Relaxed structures from a DFT study of B substituting for Si at the coincidence interface of Si-terminated NiSi2(111) with Ti-terminated TiN(111)

They can include metastable forms and reference structures, such as a clean host or a free molecule. Learned potentials proposed many of the starting structures, and made any amorphous part.

A slab (BN36Ni35Si69Ti48, net moment 7.3 μB), relaxed in r2SCAN with the first 45 atoms held:
189
Lattice="9.52 3.2978 0 -7.616 6.5957 0 0 0 36.29" pbc="T T F"
N 3.157 1.159 12.534
N 0.295 1.735 12.628
N 5.086 3.35 12.628
N -3.527 4.989 12.628
N -2.555 2.259 12.672
N 7.907 2.807 12.701
N 2.234 3.922 12.666
N -0.645 4.449 12.701
N -6.39 5.574 12.666
N 4.113 6.116 12.701
N 1.253 6.656 12.745
N -1.605 7.173 12.666
Ti 4.711 1.685 13.67
Ti 1.925 2.243 13.67
Ti -4.781 6.147 13.67
Ti -0.062 0.108 13.814
Ti 3.856 4.473 13.814
Ti -1.939 5.492 13.814
Ti -0.971 2.774 13.925
Ti -3.793 3.373 13.925
Ti 6.619 3.927 13.925
Ti 0.979 4.978 13.91
Ti 2.844 7.257 13.91
Ti -0.063 7.733 13.91
Si 1.121 2.339 15.942
Si 5.196 2.333 15.942
Si -4.462 5.402 15.942
Si 2.997 5.608 15.928
Si -0.526 5.669 15.928
Si 1.288 8.69 15.928
Si -2.555 2.259 15.977
Ni 3.157 1.159 16.403
Ni -0.691 1.114 16.601
Ni -2.496 4.445 16.601
Ni 5.042 4.515 16.601
Ni 1.219 4.474 16.86
Ni 3.159 7.717 16.86
Ni -0.619 7.776 16.86
Si -0.662 3.339 17.449
Si 3.169 3.348 17.356
Si 6.954 3.377 17.449
Si -6.36 6.671 17.356
Si -2.569 6.651 17.356
Si 5.083 6.656 17.449
Si 1.253 6.656 17.575
Ti -0.02 0.059 6.503
Ti 4.747 1.711 6.5
Ti 1.884 2.261 6.5
Ti -0.971 2.809 6.503
Ti -3.823 3.356 6.503
Ti 6.649 3.91 6.503
Ti 3.792 4.461 6.503
Ti 0.934 5.008 6.506
Ti -1.917 5.554 6.503
Ti -4.777 6.102 6.5
Ti 2.839 7.203 6.506
Ti -0.015 7.756 6.506
N 1.566 0.608 7.652
N -1.289 1.157 7.663
N 6.33 2.256 7.66
N 3.476 2.811 7.652
N 0.62 3.358 7.66
N -2.235 3.905 7.663
N -5.095 4.458 7.659
N 5.379 5.01 7.663
N 2.523 5.561 7.662
N -0.33 6.103 7.662
N -3.187 6.652 7.652
N 1.566 8.302 7.662
Ti 3.157 1.159 8.859
Ti 0.298 1.712 8.882
Ti -2.555 2.258 8.896
Ti 7.915 2.805 8.893
Ti 5.065 3.358 8.881
Ti 2.209 3.914 8.882
Ti -0.648 4.457 8.893
Ti -3.509 5.002 8.881
Ti -6.371 5.556 8.882
Ti 4.108 6.109 8.893
Ti 1.253 6.655 8.902
Ti -1.599 7.199 8.882
N 4.754 1.71 10.137
N 1.881 2.267 10.137
N -4.78 6.096 10.137
N -0.037 0.053 10.159
N -0.97 2.806 10.169
N -3.822 3.358 10.169
N 6.646 3.91 10.169
N 3.796 4.478 10.159
N 0.943 5.013 10.172
N -1.904 5.543 10.159
N 2.83 7.208 10.172
N -0.015 7.745 10.172
Ti 1.559 0.603 11.381
Ti 6.359 2.259 11.441
Ti 3.474 2.821 11.381
Ti 0.604 3.381 11.44
Ti -5.107 4.432 11.44
Ti -3.178 6.649 11.381
Ti -1.287 1.155 11.452
Ti -2.234 3.908 11.452
Ti 5.375 5.009 11.452
Ti 2.515 5.564 11.475
Ti -0.324 6.109 11.475
Ti 1.568 8.294 11.475
Si 3.16 1.16 18.838
Si -0.653 1.152 18.948
Si -2.547 4.459 18.948
Si 5.061 4.467 18.945
Si 1.254 4.462 19.094
Si -0.642 7.75 19.096
Si 3.148 7.752 19.095
Ni 3.195 3.335 19.733
Ni -2.59 6.641 19.744
Ni -6.355 6.696 19.742
Ni -0.674 3.333 19.79
Ni 6.958 3.388 19.79
Ni 5.088 6.652 19.783
Ni 1.253 6.648 19.902
Si 5.066 2.243 20.549
Si 1.271 2.273 20.537
Si -4.473 5.562 20.55
Si -2.561 2.261 20.587
Si -0.677 5.543 20.565
Si 3.181 5.538 20.563
Si 1.259 8.876 20.554
Si -0.661 3.344 22.119
Si 3.184 3.347 22.083
Si 6.965 3.373 22.12
Si -6.358 6.68 22.09
Si -2.573 6.65 22.093
Si 5.072 6.661 22.114
Si 1.253 6.647 22.18
Ni 5.076 2.247 22.89
Ni -2.567 2.265 22.917
Ni 1.272 2.282 22.869
Ni -0.677 5.543 22.897
Ni 3.177 5.541 22.895
Ni -4.475 5.562 22.89
Ni 1.259 8.866 22.876
Si -0.642 1.173 23.637
Si 3.158 1.166 23.675
Si 5.066 4.444 23.694
Si -2.577 4.459 23.693
Si 1.251 4.463 23.677
Si -0.643 7.75 23.677
Si 3.153 7.753 23.676
Si -2.554 2.255 25.245
Si 1.249 2.263 25.219
Si 5.077 2.26 25.233
Si -0.666 5.539 25.24
Si -4.475 5.569 25.233
Si 3.162 5.55 25.234
Si 1.256 8.867 25.226
Ni -0.646 1.165 25.901
Ni 3.16 1.167 25.996
Ni 5.057 4.442 26.018
Ni -2.573 4.461 26.013
Ni 1.246 4.467 26.002
Ni -0.645 7.748 25.998
Ni 3.161 7.752 26.002
Si -0.657 3.305 26.802
Si 3.144 3.354 26.784
Si 7.019 3.384 26.802
Si 5.061 6.645 26.787
Si -6.41 6.686 26.8
Si -2.557 6.659 26.774
Si 1.253 6.664 26.784
Si 3.139 1.145 28.361
Si -2.54 4.445 28.369
Si 1.237 4.442 28.364
Si 5.079 4.443 28.37
Si -0.652 7.772 28.362
Si 3.153 7.769 28.363
B -0.649 1.154 29.13
Ni -0.649 3.282 29.087
Ni 3.155 3.348 29.067
Ni 7.029 3.394 29.086
Ni -6.428 6.685 29.085
Ni -2.556 6.655 29.053
Ni 1.246 6.654 29.068
Ni 5.062 6.654 29.069
Si -2.537 2.247 29.742
Si 1.235 2.243 29.744
Si 1.251 8.871 29.742
Si 5.082 2.266 29.775
Si -0.655 5.532 29.772
Si -4.478 5.567 29.773
Si 3.154 5.552 29.77
